Relaxed structures: P4/nmm BiOBr(001) on Fd-3m Si(100)

1 cell of BiOBr(001) on 1 of Si(100), with [010] along [011]; the film is strained by −2.2% and −2.2% in the plane and +3.5% along its normal. The learned potential PET-MAD placed the film on the substrate, for up to three pairs of terminations. DFT then relaxed up to 6 Å on each side of the interface, with the rest of the substrate held and the rest of the film rigid, and the same atoms of each slab alone.

The interface (6 Bi, 6 Br, 2 H, 6 O and 17 Si atoms), relaxed in r2SCAN+rVV10:
37
Lattice="3.8403 0 0 0 3.8403 0 0 0 61.44" pbc="T T F"
H 1.923 1.659 6.797
H 1.915 3.691 7.947
Si 1.92 2.223 8.171
Si 3.839 1.895 9.462
Si 0 3.818 10.818
Si 1.92 0.002 12.174
Si 1.92 1.92 13.529
Si 0 1.92 14.887
Si 0 0 16.244
Si 1.92 0 17.602
Si 1.92 1.92 18.96
Si 0 1.92 20.318
Si 0 0 21.675
Si 1.92 0 23.033
Si 1.92 1.92 24.391
Si 0.003 1.92 25.748
Si 0.02 0 27.113
Si 1.91 0 28.515
Si 2.805 1.92 29.577
Br 1.519 1.917 32.283
Bi 3.451 3.837 33.883
O 3.453 1.917 35.155
O 1.532 3.837 35.152
Bi 1.534 1.917 36.427
Br 3.455 3.837 38.025
Br 1.535 1.916 40.692
Bi 3.455 3.837 42.292
O 3.455 1.916 43.572
O 1.535 3.838 43.574
Bi 1.536 1.917 44.854
Br 3.455 3.837 46.455
Br 1.535 1.916 49.122
Bi 3.454 3.839 50.707
O 3.453 1.917 51.982
O 1.534 3.837 51.985
Bi 1.531 1.915 53.258
Br 3.453 3.837 54.886

The strained slab of P4/nmm BiOBr(001) alone (6 Bi, 6 Br and 6 O atoms), relaxed in r2SCAN+rVV10:
18
Lattice="3.8403 0 0 0 3.8403 0 0 0 35.84" pbc="T T F"
Br 1.591 1.918 6.598
Bi 3.51 3.837 8.224
O 3.512 1.918 9.496
O 1.59 3.837 9.496
Bi 1.592 1.918 10.77
Br 3.511 3.837 12.374
Br 1.591 1.916 15.042
Bi 3.511 3.837 16.642
O 3.511 1.916 17.922
O 1.591 3.838 17.923
Bi 1.591 1.917 19.203
Br 3.511 3.837 20.805
Br 1.591 1.916 23.472
Bi 3.51 3.838 25.057
O 3.509 1.916 26.331
O 1.589 3.836 26.334
Bi 1.587 1.914 27.608
Br 3.509 3.836 29.235
